Relaxed structures from a DFT study of the gas-phase ligand exchange MoO2Br2 + AlH(CH3)2 → MoH(O)2Br + Al(CH3)2Br

They can include metastable forms and fragments. Learned potentials proposed many of the starting structures.

The products' complex (1 Al, 2 Br, 2 C, 7 H, 1 Mo and 2 O atoms, singlet), relaxed in ωB97X-D3(BJ):
15
pbc="F F F"
Mo -1.3 -0.787 1.888
Br 0.649 -1.919 0.655
Br -1.972 0.352 3.878
O -1.066 0.46 0.636
O -2.448 -1.925 1.569
Al 0.269 0.259 -0.59
C 1.813 1.373 -0.209
H 2.048 1.398 0.869
H 2.713 1.01 -0.735
H 1.648 2.415 -0.534
C -0.428 -0.232 -2.335
H -0.813 0.65 -2.876
H 0.352 -0.686 -2.97
H -1.254 -0.956 -2.252
H -0.21 -1.41 3.004

An intermediate (1 Al, 2 Br, 2 C, 7 H, 1 Mo and 2 O atoms, singlet), relaxed in ωB97X-D3(BJ):
15
pbc="F F F"
Mo -0.599 2.321 0.199
Br -2.744 3.484 0.3
Br -2.159 0.206 -0.017
O 0.178 3.015 -1.094
O 0.17 2.787 1.596
Al 0.061 -0.727 -0.065
C 0.469 -1.557 1.638
H 1.552 -1.737 1.75
H -0.036 -2.533 1.735
H 0.144 -0.93 2.484
C 0.533 -1.233 -1.876
H 1.619 -1.398 -1.978
H 0.031 -2.171 -2.169
H 0.242 -0.459 -2.603
H 0.539 0.931 0.099

The reactants' complex (1 Al, 2 Br, 2 C, 7 H, 1 Mo and 2 O atoms, singlet), relaxed in ωB97X-D3(BJ):
15
pbc="F F F"
Mo 1.78 -1.354 -0.567
Br 3.32 -0.489 1.038
Br 0.673 -3.438 -0.221
O 2.849 -1.802 -1.754
O 0.788 -0.155 -1.308
Al -0.422 0.317 0.147
C 0.029 2.123 0.714
H 1.119 2.267 0.801
H -0.411 2.36 1.698
H -0.35 2.877 0.002
C -2.189 -0.36 -0.31
H -2.146 -1.387 -0.709
H -2.684 0.271 -1.067
H -2.851 -0.382 0.573
H 0.496 -0.847 0.964
